Relaxed structures from a DFT study of these cases:
- Mo(CO)6 adsorbed on a full inhibitor layer of trichloro(propyl)silane (bound by Si(nPr)Cl3 + H* → SiC3H7Cl2* + HCl; 2.6 per nm²) on amorphous Si3N4 with 4.3 NH2 and 4.3 NH per nm²
- the reaction Mo(CO)6 → Mo(CO)5* + CO at a full inhibitor layer of trichloro(propyl)silane (bound by Si(nPr)Cl3 + H* → SiC3H7Cl2* + HCl; 2.6 per nm²) on amorphous Si3N4 with 4.3 NH2 and 4.3 NH per nm²
- the reaction Mo(CO)6 → MoC6O6(NH2)* (in which the surface's Si-N bond parts, with what it took from the surface in brackets) at a full inhibitor layer of trichloro(propyl)silane (bound by Si(nPr)Cl3 + H* → SiC3H7Cl2* + HCl; 2.6 per nm²) on amorphous Si3N4 with 4.3 NH2 and 4.3 NH per nm²
- Mo(CO)6 adsorbed on a full inhibitor layer of trichloro(propyl)silane (bound by Si(nPr)Cl3 + H* → SiC3H7Cl2* + HCl; 2.6 per nm²), less one molecule per cell, on amorphous Si3N4 with 4.3 NH2 and 4.3 NH per nm²
- the reaction Mo(CO)6 → Mo(CO)5* + CO at a full inhibitor layer of trichloro(propyl)silane (bound by Si(nPr)Cl3 + H* → SiC3H7Cl2* + HCl; 2.6 per nm²), less one molecule per cell, on amorphous Si3N4 with 4.3 NH2 and 4.3 NH per nm²
- the reaction Mo(CO)6 → MoC6O6(NH2)* (in which the surface's Si-N bond parts, with what it took from the surface in brackets) at a full inhibitor layer of trichloro(propyl)silane (bound by Si(nPr)Cl3 + H* → SiC3H7Cl2* + HCl; 2.6 per nm²), less one molecule per cell, on amorphous Si3N4 with 4.3 NH2 and 4.3 NH per nm²

They can include metastable forms and reference structures, such as a clean host or a free molecule. Learned potentials proposed many of the starting structures, and made any amorphous part.

A slab (C14Cl6H46MoN46O5Si34), relaxed in r2SCAN+rVV10 with the first 39 atoms held:
152
Lattice="10.7284 0 0 0.5929 10.8538 0 0 0 30" pbc="T T F"
H 2.188 4.547 6
H 5.754 2.33 6.18
H 10.494 4.261 6.169
H 3.997 7.335 6.398
H 6.981 8.052 6.417
H 3.483 2.948 6.589
H 6.258 10.457 6.727
H 5.228 4.859 6.786
Si 1.007 4.577 6.898
H 1.956 8.568 7.009
H 10.335 1.802 7.178
N 3.734 6.919 7.282
Si 5.192 1.868 7.478
N 3.711 2.662 7.536
N 8.811 6.255 7.483
H 2.967 10.382 7.474
N 5.474 0.144 7.553
H 8.732 0.884 7.606
H 11.187 8.916 7.608
N 0.959 6.191 7.706
Si 7.428 7.49 7.714
N 8.138 0.096 7.828
Si 4.791 5.75 7.882
Si 2.231 7.385 7.867
N 10.335 8.554 8.019
N 1.193 3.546 8.275
Si 10.277 6.88 8.401
N 3.258 10.443 8.433
Si 10.619 2.415 8.501
N 6.178 6.616 8.522
Si 6.697 0.455 8.707
N 6.376 2.136 8.839
Si 2.889 3.427 8.774
Si 9.291 9.658 8.783
Si 8.696 4.95 8.914
N 7.897 8.588 8.904
N 9.094 3.269 8.985
N 3.942 4.813 9.137
N 2.371 7.853 9.543
Si 2.27 0.799 9.62
N 0.549 1.143 9.558
Si 3.484 9.259 9.634
Si 7.488 3.035 9.849
N 9.782 5.987 9.784
N 7.272 4.746 9.885
N 3.08 2.275 10.013
N 4.981 8.63 9.992
Si 6.631 8.927 10.031
Si 6.426 6.206 10.216
N 7.105 10.535 10.34
N 9.648 10.53 10.299
Si 3.927 5.08 10.825
N 3.427 10.561 10.814
Si 10.524 0.275 10.884
Si 1.979 7.049 11.097
N 7.005 7.617 11.131
N 5.008 6.28 11.209
N 2.304 5.326 11.277
Si 10.018 5.758 11.434
N 7.753 2.505 11.496
Si 8.431 10.314 11.49
Si 4.732 7.935 11.617
N 0.978 9.685 11.59
Si 3.64 2.447 11.65
N 4.624 3.801 11.687
N 10.512 4.12 11.74
N 0.395 7.042 11.762
N 3.047 7.995 12.11
N 4.749 1.269 12.208
N 10.451 1.363 12.253
Si 9.429 2.806 12.264
N 9.012 8.853 12.327
Si 4.386 10.713 12.269
Si 1.412 4.234 12.358
Si 10.672 8.571 12.398
N 8.681 6.012 12.481
Si 7.945 7.529 12.55
Si 6.448 1.744 12.569
N 2.186 2.68 12.599
H 4.883 4.109 12.62
N 5.226 9.272 12.61
Si 2.181 9.368 12.793
N 7.292 0.287 12.862
Si 1.244 1.37 13.245
H 8.628 5.356 13.256
N 2.932 10.835 13.315
H 5.893 9.23 13.365
H 7.741 0.105 13.749
N 9.147 3.343 13.871
N 0.932 8.771 13.87
N 1.247 4.818 13.961
N 6.328 2.622 14.073
H 6.714 3.56 14.085
H 0.747 5.686 14.094
N 7.221 7.804 14.106
H 9.924 3.848 14.292
Cl 4.718 6.144 14.433
H 2.069 4.808 14.545
H 7.728 8.574 14.538
H 8.615 2.829 14.554
N 0.618 1.454 14.909
H 10.438 1.911 14.868
H 0.402 0.483 15.148
O 3.637 3.425 15.226
Si 6.405 6.919 15.305
Cl 4.978 0.255 15.405
Cl 10.002 6.882 15.506
Si 0.815 8.235 15.459
Si 6.199 1.9 15.622
H 2.511 6.564 15.809
C 2.858 2.958 15.932
Cl 7.441 5.235 15.911
Cl 8.051 1.028 16.071
C 2.255 7.486 16.337
H 3.131 8.137 16.25
H 5.315 8.67 16.601
H 7.81 9.22 16.597
Cl 10.835 9.704 16.725
C 6.083 7.921 16.815
H 5.391 3.837 16.877
Mo 1.423 2.136 17.082
C 5.725 2.838 17.163
C 0.25 3.793 17.227
C 2.4 0.378 17.421
C 7.344 8.6 17.37
O 10.261 4.631 17.546
H 4.837 2.329 17.555
H 5.658 7.25 17.568
H 8.086 7.842 17.635
C 1.945 7.169 17.809
O 3.49 10.262 17.785
H 7.733 3.29 17.861
H 3.202 5.395 17.861
H 0.975 6.669 17.874
C 10.642 1.396 18.256
C 6.781 2.941 18.269
H 6.323 10.259 18.316
H 1.846 8.102 18.367
C 3.005 6.29 18.459
H 3.945 6.832 18.574
C 7.041 9.478 18.577
H 6.98 1.948 18.682
C 2.253 2.741 18.749
H 7.949 9.956 18.948
O 9.842 1.091 19.018
H 6.178 4.896 18.973
C 6.328 3.888 19.371
H 2.693 5.959 19.45
H 6.608 8.889 19.39
O 2.764 3.085 19.726
H 5.383 3.564 19.811
H 7.072 3.949 20.166

A slab (C9Cl6H46N46Si34), relaxed in r2SCAN+rVV10 with the first 39 atoms held:
141
Lattice="10.7284 0 0 0.5929 10.8538 0 0 0 27.5" pbc="T T F"
H 2.188 4.547 6
H 5.754 2.33 6.18
H 10.494 4.261 6.169
H 3.997 7.335 6.398
H 6.981 8.052 6.417
H 3.483 2.948 6.589
H 6.258 10.457 6.727
H 5.228 4.859 6.786
Si 1.007 4.577 6.898
H 1.956 8.568 7.009
H 10.335 1.802 7.178
N 3.734 6.919 7.282
Si 5.192 1.868 7.478
N 3.711 2.662 7.536
N 8.811 6.255 7.483
H 2.967 10.382 7.474
N 5.474 0.144 7.553
H 8.732 0.884 7.605
H 11.187 8.916 7.608
N 0.959 6.191 7.706
Si 7.428 7.49 7.714
N 8.138 0.096 7.828
Si 4.791 5.75 7.882
Si 2.231 7.385 7.867
N 10.335 8.554 8.019
N 1.193 3.546 8.275
Si 10.277 6.88 8.401
N 3.258 10.443 8.433
Si 10.619 2.415 8.501
N 6.178 6.616 8.522
Si 6.697 0.455 8.707
N 6.376 2.136 8.839
Si 2.889 3.427 8.774
Si 9.291 9.658 8.783
Si 8.696 4.95 8.914
N 7.897 8.588 8.904
N 9.094 3.269 8.985
N 3.942 4.813 9.137
N 2.371 7.853 9.543
Si 2.274 0.798 9.614
N 0.555 1.15 9.558
Si 3.487 9.258 9.63
Si 7.493 3.032 9.848
N 9.781 5.979 9.793
N 7.274 4.744 9.892
N 3.091 2.266 9.998
N 4.979 8.618 9.997
Si 6.633 8.92 10.039
Si 6.425 6.203 10.222
N 7.103 10.534 10.338
N 9.652 10.55 10.29
Si 3.927 5.083 10.828
N 3.435 10.56 10.805
Si 10.535 0.276 10.88
Si 1.976 7.045 11.093
N 7.019 7.604 11.128
N 5.011 6.277 11.243
N 2.302 5.324 11.28
N 7.772 2.484 11.483
Si 10.009 5.752 11.452
N 0.985 9.67 11.547
Si 8.436 10.328 11.477
Si 3.65 2.451 11.627
N 4.646 3.791 11.64
Si 4.711 7.935 11.622
N 10.497 4.125 11.808
N 0.393 7.035 11.752
N 3.033 7.99 12.121
N 4.739 1.268 12.221
N 10.478 1.349 12.264
Si 9.438 2.769 12.285
Si 10.659 8.571 12.349
N 9.008 8.86 12.282
Si 4.378 10.706 12.263
Si 1.424 4.246 12.387
Si 6.446 1.729 12.544
H 5.024 4.058 12.544
N 8.692 6.036 12.529
N 2.207 2.696 12.569
Si 7.941 7.551 12.557
N 5.243 9.275 12.588
Si 2.155 9.367 12.79
N 7.309 0.293 12.858
Si 1.265 1.384 13.252
H 8.632 5.421 13.332
N 2.926 10.82 13.299
H 5.841 9.21 13.397
H 7.696 0.062 13.761
N 0.868 8.775 13.839
N 9.103 3.169 13.94
N 6.303 2.68 13.975
N 1.303 4.84 14.004
H 7.135 3.267 14.107
H 0.922 5.77 14.135
N 7.286 7.898 14.134
H 9.818 3.779 14.328
H 7.786 8.725 14.463
H 8.946 2.402 14.585
H 2.133 4.752 14.577
N 0.87 1.568 14.908
H 3.387 3.017 14.938
Cl 4.495 6.944 15.021
H 0.47 2.434 15.237
Cl 4.84 0.318 15.434
Si 5.531 2.28 15.44
H 1.621 1.285 15.523
Si 6.504 7.191 15.466
Si 0.497 8.886 15.464
H 4.322 4.361 15.565
C 4.044 3.322 15.767
Cl 7.219 5.298 15.821
Cl 9.6 10.171 15.789
H 2.637 9.909 15.931
Cl 10.444 7.076 16.144
C 1.926 9.347 16.548
H 2.428 8.403 16.797
H 6.551 9.23 16.794
Cl 6.925 2.231 16.97
H 2.268 3.519 16.965
C 6.72 8.171 17.015
C 3.312 3.216 17.108
H 7.78 8.082 17.28
H 3.28 2.174 17.445
H 0.585 0.238 17.561
C 1.6 10.119 17.828
H 3.92 5.143 17.875
H 4.787 7.831 17.908
H 3.647 10.764 18.143
C 3.938 4.095 18.184
C 5.841 7.734 18.189
H 4.979 3.822 18.366
H 6.005 6.672 18.402
H 0.819 9.598 18.392
C 2.832 10.301 18.706
H 3.396 4.013 19.127
H 3.196 9.338 19.07
H 5.95 9.622 19.245
C 6.118 8.559 19.438
H 2.027 0.075 19.574
H 7.155 8.441 19.76
H 5.471 8.261 20.266

A slab (C9Cl6H46N46Si34), relaxed in r2SCAN+rVV10 with the first 39 atoms held:
141
Lattice="10.7284 0 0 0.5929 10.8538 0 0 0 27.5" pbc="T T F"
H 2.188 4.547 6
H 5.754 2.33 6.18
H 10.494 4.261 6.169
H 3.997 7.335 6.398
H 6.981 8.052 6.417
H 3.483 2.948 6.589
H 6.258 10.457 6.727
H 5.228 4.859 6.786
Si 1.007 4.577 6.898
H 1.956 8.568 7.009
H 10.335 1.802 7.178
N 3.734 6.919 7.282
Si 5.192 1.868 7.478
N 3.711 2.662 7.536
N 8.811 6.255 7.483
H 2.967 10.382 7.474
N 5.474 0.144 7.553
H 8.732 0.884 7.605
H 11.187 8.916 7.608
N 0.959 6.191 7.706
Si 7.428 7.49 7.714
N 8.138 0.096 7.828
Si 4.791 5.75 7.882
Si 2.231 7.385 7.867
N 10.335 8.554 8.019
N 1.193 3.546 8.275
Si 10.277 6.88 8.401
N 3.258 10.443 8.433
Si 10.619 2.415 8.501
N 6.178 6.616 8.522
Si 6.697 0.455 8.707
N 6.376 2.136 8.839
Si 2.889 3.427 8.774
Si 9.291 9.658 8.783
Si 8.696 4.95 8.914
N 7.897 8.588 8.904
N 9.094 3.269 8.985
N 3.942 4.813 9.137
N 2.371 7.853 9.543
Si 2.269 0.797 9.616
N 0.549 1.144 9.557
Si 3.485 9.26 9.631
Si 7.491 3.034 9.845
N 9.782 5.984 9.791
N 7.276 4.747 9.894
N 3.085 2.265 10
N 4.981 8.629 9.991
Si 6.633 8.925 10.038
Si 6.423 6.206 10.219
N 7.108 10.537 10.337
N 9.658 10.531 10.295
Si 3.924 5.08 10.822
N 3.429 10.562 10.809
Si 10.532 0.277 10.887
Si 1.986 7.051 11.101
N 7 7.614 11.145
N 4.999 6.283 11.209
N 2.305 5.327 11.285
Si 10.018 5.761 11.449
N 7.769 2.485 11.478
Si 8.439 10.318 11.481
Si 3.644 2.447 11.633
N 4.648 3.78 11.616
Si 4.728 7.938 11.618
N 0.989 9.683 11.581
N 10.506 4.13 11.791
N 0.401 7.044 11.757
N 3.046 7.994 12.134
N 4.735 1.266 12.238
N 10.465 1.362 12.261
Si 9.434 2.787 12.274
N 9.006 8.853 12.306
Si 4.374 10.705 12.267
Si 1.425 4.246 12.389
Si 10.664 8.573 12.368
Si 6.448 1.724 12.537
H 5.051 4.042 12.508
N 8.703 6.044 12.526
N 2.206 2.693 12.586
Si 7.933 7.547 12.576
N 5.244 9.28 12.593
N 7.315 0.296 12.849
Si 2.165 9.367 12.821
Si 1.25 1.378 13.253
H 8.601 5.372 13.278
N 2.939 10.828 13.32
H 5.904 9.256 13.355
H 7.635 0.017 13.764
N 9.099 3.272 13.909
N 0.875 8.775 13.866
N 6.32 2.698 13.953
H 7.073 3.386 14.002
N 1.301 4.846 14
H 0.965 5.793 14.129
N 7.261 7.862 14.159
H 9.871 3.813 14.295
Cl 5.369 5.565 14.315
H 8.792 2.582 14.584
H 2.108 4.707 14.594
H 7.834 8.592 14.586
N 0.775 1.504 14.885
H 3.435 2.926 15.015
H 0.145 2.224 15.196
Si 6.227 7.136 15.3
Si 5.694 2.334 15.493
Si 11.15 8.901 15.469
H 1.508 1.361 15.563
Cl 5.56 0.292 15.735
Cl 9.487 10.152 15.703
Cl 4.601 8.302 15.793
C 4.02 3.001 15.943
Cl 10.387 7.06 16.097
H 4.134 4.068 16.154
H 2.428 10.043 16.215
H 7.852 5.982 16.672
C 1.697 9.397 16.711
Cl 7.124 2.998 16.843
H 3.137 1.264 16.877
C 6.975 6.598 16.899
H 2.23 8.476 16.971
C 3.272 2.329 17.099
H 2.27 2.769 17.157
H 6.251 5.93 17.38
H 8.043 8.426 17.361
H 0.161 0.182 17.745
C 7.352 7.737 17.853
C 1.171 10.054 17.989
H 6.456 8.317 18.095
H 11.069 9.468 18.398
H 4.906 1.937 18.483
C 3.958 2.476 18.451
H 3.119 10.746 18.641
H 4.171 3.526 18.669
H 8.903 6.655 18.908
C 2.266 10.192 19.039
C 7.989 7.209 19.132
H 3.325 2.088 19.251
H 2.635 9.211 19.35
H 7.307 6.533 19.655
H 8.245 8.023 19.813
H 1.909 10.716 19.927

A slab (C15Cl6H46MoN46O6Si34), relaxed in r2SCAN+rVV10 with the first 39 atoms held:
154
Lattice="10.7284 0 0 0.5929 10.8538 0 0 0 30" pbc="T T F"
H 2.188 4.547 6
H 5.754 2.33 6.18
H 10.494 4.261 6.169
H 3.997 7.335 6.398
H 6.981 8.052 6.417
H 3.483 2.948 6.589
H 6.258 10.457 6.727
H 5.228 4.859 6.786
Si 1.007 4.577 6.898
H 1.956 8.568 7.009
H 10.335 1.802 7.178
N 3.734 6.919 7.282
Si 5.192 1.868 7.478
N 3.711 2.662 7.536
N 8.811 6.255 7.483
H 2.967 10.382 7.474
N 5.474 0.144 7.553
H 8.732 0.884 7.606
H 11.187 8.916 7.608
N 0.959 6.191 7.706
Si 7.428 7.49 7.714
N 8.138 0.096 7.828
Si 4.791 5.75 7.882
Si 2.231 7.385 7.867
N 10.335 8.554 8.019
N 1.193 3.546 8.275
Si 10.277 6.88 8.401
N 3.258 10.443 8.433
Si 10.619 2.415 8.501
N 6.178 6.616 8.522
Si 6.697 0.455 8.707
N 6.376 2.136 8.839
Si 2.889 3.427 8.774
Si 9.291 9.658 8.783
Si 8.696 4.95 8.914
N 7.897 8.588 8.904
N 9.094 3.269 8.985
N 3.942 4.813 9.137
N 2.371 7.853 9.543
N 0.568 1.155 9.541
Si 2.284 0.801 9.612
Si 3.492 9.258 9.625
N 9.782 5.978 9.792
Si 7.486 3.034 9.852
N 7.273 4.746 9.888
N 3.088 2.277 10.009
N 4.986 8.611 9.966
Si 6.633 8.932 10.032
Si 6.434 6.208 10.224
N 7.106 10.541 10.333
N 9.654 10.576 10.268
Si 3.943 5.068 10.837
N 3.46 10.563 10.792
Si 10.536 0.293 10.853
Si 2.001 7.051 11.104
N 6.99 7.626 11.141
N 5.018 6.269 11.241
N 2.338 5.325 11.385
N 7.751 2.504 11.498
Si 10.016 5.775 11.455
N 1.021 9.695 11.504
Si 8.447 10.343 11.461
Si 3.651 2.445 11.643
Si 4.756 7.942 11.6
N 4.657 3.781 11.657
N 0.415 7.044 11.728
N 10.509 4.142 11.815
N 3.072 7.993 12.113
N 4.756 1.266 12.205
N 10.454 1.371 12.221
N 9.046 8.867 12.213
Si 4.4 10.71 12.25
Si 9.418 2.79 12.281
Si 10.697 8.591 12.303
Si 1.411 4.21 12.396
N 8.682 6.059 12.506
Si 6.442 1.725 12.568
N 2.201 2.682 12.594
H 5.014 4.051 12.568
Si 7.961 7.588 12.551
N 5.262 9.288 12.558
Si 2.191 9.383 12.76
N 7.309 0.282 12.858
Si 1.236 1.348 13.23
H 8.64 5.434 13.305
H 5.92 9.243 13.322
N 2.958 10.834 13.279
H 7.813 0.135 13.723
N 0.921 8.789 13.776
N 9.089 3.272 13.903
H 3.37 5.593 13.879
N 6.285 2.644 14.036
H 6.955 3.412 14.048
O 1.145 4.687 14.027
N 7.324 8.083 14.091
H 9.873 3.755 14.332
H 7.803 8.956 14.306
H 8.686 2.637 14.579
N 0.704 1.462 14.823
N 3.121 5.274 14.812
H 10.475 1.617 15.082
C 1.907 4.848 15.112
Cl 6.614 5.463 15.231
Cl 10.1 6.871 15.448
Si 11.136 8.653 15.352
Cl 4.975 0.267 15.451
H 1.209 0.936 15.515
H 3.77 5.498 15.548
Si 6.58 7.495 15.496
Cl 4.559 7.945 15.522
Si 5.955 2.067 15.622
Cl 9.615 10.019 15.666
H 2.475 9.485 16.244
H 4.028 3.206 16.459
Cl 7.736 1.649 16.584
C 1.653 8.912 16.691
C 5.038 3.076 16.856
H 5.477 4.071 16.907
H 2.082 7.934 16.941
C 10.075 4.182 17.023
O 8.933 4.306 17.04
C 7.255 8.063 17.114
H 7.207 9.16 17.102
C 1.935 2.469 17.204
H 8.316 7.805 17.155
O 2.243 1.37 17.36
Mo 1.341 4.406 17.362
H 0.951 10.664 17.73
C 3.093 5.163 18.038
C 1.176 9.621 17.965
C 0.575 6.113 18.149
H 5.125 1.38 18.243
C 5.017 2.469 18.28
H 6.564 6.426 18.342
C 6.532 7.52 18.349
H 5.476 7.796 18.315
H 10.97 9.186 18.322
O 3.974 5.694 18.553
H 4.032 2.647 18.716
H 3.18 9.964 18.714
H 7.077 2.94 18.831
O 10.776 6.902 18.797
C 2.231 9.549 19.06
C 6.065 3.072 19.209
C 1.022 3.77 19.217
H 5.892 4.143 19.335
H 2.407 8.513 19.359
C 7.161 8.042 19.634
H 8.21 7.75 19.704
H 7.115 9.134 19.673
H 1.922 10.107 19.946
H 6.011 2.609 20.196
O 0.871 3.356 20.28
H 6.641 7.653 20.511

A slab (C15Cl6H46MoN46O6Si34), relaxed in r2SCAN+rVV10 with the first 39 atoms held:
154
Lattice="10.7284 0 0 0.5929 10.8538 0 0 0 30" pbc="T T F"
H 2.188 4.547 6
H 5.754 2.33 6.18
H 10.494 4.261 6.169
H 3.997 7.335 6.398
H 6.981 8.052 6.417
H 3.483 2.948 6.589
H 6.258 10.457 6.727
H 5.228 4.859 6.786
Si 1.007 4.577 6.898
H 1.956 8.568 7.009
H 10.335 1.802 7.178
N 3.734 6.919 7.282
Si 5.192 1.868 7.478
N 3.711 2.662 7.536
N 8.811 6.255 7.483
H 2.967 10.382 7.474
N 5.474 0.144 7.553
H 8.732 0.884 7.606
H 11.187 8.916 7.608
N 0.959 6.191 7.706
Si 7.428 7.49 7.714
N 8.138 0.096 7.828
Si 4.791 5.75 7.882
Si 2.231 7.385 7.867
N 10.335 8.554 8.019
N 1.193 3.546 8.275
Si 10.277 6.88 8.401
N 3.258 10.443 8.433
Si 10.619 2.415 8.501
N 6.178 6.616 8.522
Si 6.697 0.455 8.707
N 6.376 2.136 8.839
Si 2.889 3.427 8.774
Si 9.291 9.658 8.783
Si 8.696 4.95 8.914
N 7.897 8.588 8.904
N 9.094 3.269 8.985
N 3.942 4.813 9.137
N 2.371 7.853 9.543
N 0.567 1.154 9.539
Si 2.285 0.8 9.613
Si 3.493 9.259 9.624
N 9.786 5.978 9.791
Si 7.487 3.033 9.854
N 7.274 4.747 9.889
N 3.09 2.275 10.007
N 4.985 8.617 9.965
Si 6.631 8.935 10.028
Si 6.427 6.206 10.221
N 7.105 10.541 10.332
N 9.652 10.575 10.272
Si 3.939 5.068 10.836
N 3.461 10.562 10.794
Si 10.538 0.288 10.851
Si 2.003 7.053 11.104
N 5.007 6.275 11.22
N 6.97 7.633 11.15
N 2.336 5.328 11.389
N 7.761 2.496 11.495
Si 10.021 5.769 11.453
N 1.022 9.684 11.487
Si 8.443 10.344 11.465
Si 3.657 2.447 11.64
N 4.663 3.782 11.647
Si 4.769 7.942 11.603
N 0.417 7.041 11.74
N 10.511 4.136 11.814
N 3.074 7.989 12.126
N 4.759 1.271 12.212
N 10.467 1.363 12.224
N 9.04 8.863 12.217
Si 9.427 2.776 12.275
Si 10.694 8.593 12.3
Si 4.401 10.714 12.255
Si 1.415 4.21 12.4
N 8.679 6.053 12.49
Si 7.956 7.583 12.549
Si 6.446 1.733 12.581
N 2.207 2.686 12.588
H 5.009 4.061 12.56
N 5.252 9.287 12.582
Si 2.188 9.392 12.751
N 7.302 0.282 12.86
Si 1.246 1.353 13.235
H 8.608 5.417 13.276
H 5.987 9.283 13.275
N 2.954 10.835 13.272
H 7.76 0.091 13.742
N 0.914 8.82 13.772
N 9.1 3.238 13.906
N 6.322 2.678 14.029
H 7.051 3.393 14.038
O 1.128 4.63 14.038
H 2.859 6.323 13.964
N 7.317 8.037 14.099
H 9.855 3.784 14.307
H 7.903 8.802 14.438
Cl 5.86 5.56 14.546
H 8.774 2.56 14.584
N 0.741 1.376 14.842
N 2.68 5.939 14.893
C 1.741 5.052 15.145
H 10.81 2.015 15.25
Si 11.094 8.717 15.338
Cl 10.075 6.922 15.375
Si 6.429 7.353 15.369
Cl 4.696 0.58 15.49
H 1.423 1.057 15.509
Si 5.9 2.227 15.632
Cl 9.53 10.032 15.649
H 3.21 6.341 15.65
Cl 4.624 8.305 15.707
H 2.405 9.547 16.272
H 4.183 3.743 16.454
Cl 7.583 1.59 16.652
O 8.822 4.288 16.736
C 1.573 8.983 16.711
C 5.155 3.416 16.837
C 9.963 4.187 16.853
H 5.787 4.306 16.873
H 7.989 6.456 16.968
C 7.279 7.284 17.006
H 1.99 8.01 16.996
H 7.893 8.192 17.065
C 1.927 2.565 17.254
Mo 1.183 4.456 17.358
O 2.296 1.494 17.457
H 0.869 10.763 17.694
C 1.071 9.722 17.958
C 0.368 6.156 18.112
H 5.755 6.275 18.139
H 5.111 1.717 18.228
C 2.839 5.264 18.211
C 6.395 7.151 18.244
C 5.048 2.809 18.26
H 5.72 8.007 18.32
H 10.849 9.305 18.296
H 4.058 3.025 18.663
O 10.588 6.974 18.737
H 7.106 3.221 18.841
H 3.061 10.038 18.757
O 3.615 5.819 18.853
C 2.094 9.653 19.085
C 6.093 3.359 19.222
C 0.724 3.769 19.168
H 5.938 4.427 19.387
H 2.237 8.62 19.412
H 7.874 6.148 19.474
C 7.222 7.024 19.516
H 7.859 7.9 19.658
H 1.772 10.239 19.947
H 6.028 2.861 20.191
O 0.464 3.333 20.199
H 6.58 6.924 20.392

A slab (C12Cl4H40MoN46O6Si33), relaxed in r2SCAN+rVV10 with the first 39 atoms held:
142
Lattice="10.7284 0 0 0.5929 10.8538 0 0 0 30" pbc="T T F"
H 2.188 4.547 6
H 5.754 2.33 6.18
H 10.494 4.261 6.169
H 3.997 7.335 6.398
H 6.981 8.052 6.418
H 3.483 2.948 6.589
H 6.258 10.457 6.727
H 5.228 4.859 6.786
Si 1.007 4.577 6.898
H 1.956 8.568 7.009
H 10.335 1.802 7.178
N 3.734 6.919 7.282
Si 5.192 1.868 7.478
N 3.711 2.662 7.536
N 8.811 6.255 7.483
H 2.967 10.382 7.474
N 5.474 0.144 7.553
H 8.732 0.884 7.606
H 11.187 8.916 7.608
N 0.959 6.191 7.706
Si 7.428 7.49 7.714
N 8.138 0.096 7.828
Si 4.791 5.75 7.882
Si 2.231 7.385 7.867
N 10.335 8.554 8.019
N 1.193 3.546 8.275
Si 10.277 6.88 8.401
N 3.258 10.443 8.433
Si 10.619 2.415 8.501
N 6.178 6.616 8.522
Si 6.697 0.455 8.707
N 6.376 2.136 8.839
Si 2.889 3.427 8.774
Si 9.291 9.658 8.783
Si 8.696 4.95 8.914
N 7.897 8.588 8.904
N 9.094 3.269 8.985
N 3.942 4.813 9.137
N 2.371 7.853 9.543
Si 2.267 0.795 9.618
N 0.545 1.146 9.563
Si 3.486 9.259 9.629
Si 7.493 3.031 9.842
N 9.799 5.961 9.788
N 7.272 4.741 9.889
N 3.085 2.262 9.996
N 4.978 8.622 9.997
Si 6.636 8.917 10.038
Si 6.425 6.201 10.219
N 7.096 10.532 10.34
N 9.637 10.539 10.309
Si 3.922 5.093 10.825
N 3.429 10.556 10.81
Si 10.521 0.277 10.886
Si 1.965 7.057 11.089
N 7.033 7.594 11.102
N 5.011 6.283 11.248
N 2.291 5.339 11.256
N 7.77 2.47 11.471
Si 10.03 5.739 11.452
N 0.969 9.671 11.549
Si 8.418 10.345 11.504
Si 3.65 2.447 11.624
N 4.634 3.796 11.631
Si 4.701 7.943 11.617
N 11.11 7.053 11.744
N 10.524 4.112 11.836
N 3.026 7.989 12.13
N 4.739 1.267 12.224
N 10.47 1.345 12.277
Si 9.431 2.773 12.289
Si 4.378 10.705 12.272
Si 1.468 4.262 12.395
Si 10.63 8.581 12.358
N 8.965 8.87 12.351
Si 6.44 1.759 12.546
H 4.99 4.055 12.545
N 8.704 6.019 12.499
Si 7.92 7.52 12.548
N 2.217 2.689 12.573
N 5.244 9.271 12.597
Si 2.145 9.376 12.783
N 7.37 0.375 12.894
Si 1.26 1.404 13.235
H 8.649 5.398 13.298
N 2.918 10.827 13.305
H 5.793 9.124 13.44
H 7.897 10.687 13.744
N 0.861 8.784 13.833
N 6.249 2.795 13.929
N 9.019 3.204 13.922
N 1.63 5.002 13.933
H 7.061 3.417 14.021
H 1.363 5.973 14.022
N 7.065 7.699 14.04
H 6.48 6.926 14.332
H 9.83 3.587 14.396
H 8.688 2.439 14.502
H 1.32 4.477 14.739
N 0.813 1.859 14.839
H 7.664 7.948 14.819
H 3.472 8.082 15.085
H 10.747 1.371 15.237
H 3.48 3.535 15.182
Si 5.582 2.402 15.446
Cl 4.902 0.448 15.478
H 1.584 1.793 15.495
Si 0.542 8.727 15.466
Cl 10.284 6.936 15.878
C 4.215 3.514 15.999
H 4.623 4.534 16.035
Cl 9.858 10.152 16.041
H 2.728 6.856 16.082
C 3.142 7.87 16.108
O 7.33 5.564 16.256
H 2.43 9.896 16.429
C 2.052 8.87 16.519
H 5.1 7.182 16.747
Cl 7.092 2.409 16.874
H 1.614 4.069 16.942
C 4.341 7.91 17.046
H 4.806 8.898 17.047
H 3.179 2.132 17.295
C 3.551 3.162 17.332
C 7.541 5.761 17.363
H 1.772 8.725 17.568
C 2.41 4.108 17.691
H 2.761 5.141 17.75
H 4.301 3.175 18.129
H 4.041 7.681 18.072
H 1.972 3.852 18.657
O 7.175 9.234 18.672
C 7.383 8.141 18.926
C 9.802 6.545 19.195
O 10.925 6.748 19.173
Mo 7.783 6.167 19.355
C 5.796 5.745 19.626
C 8.239 4.2 19.745
O 4.696 5.489 19.8
O 8.508 3.115 19.969
C 7.899 6.622 21.356
O 7.948 6.878 22.467
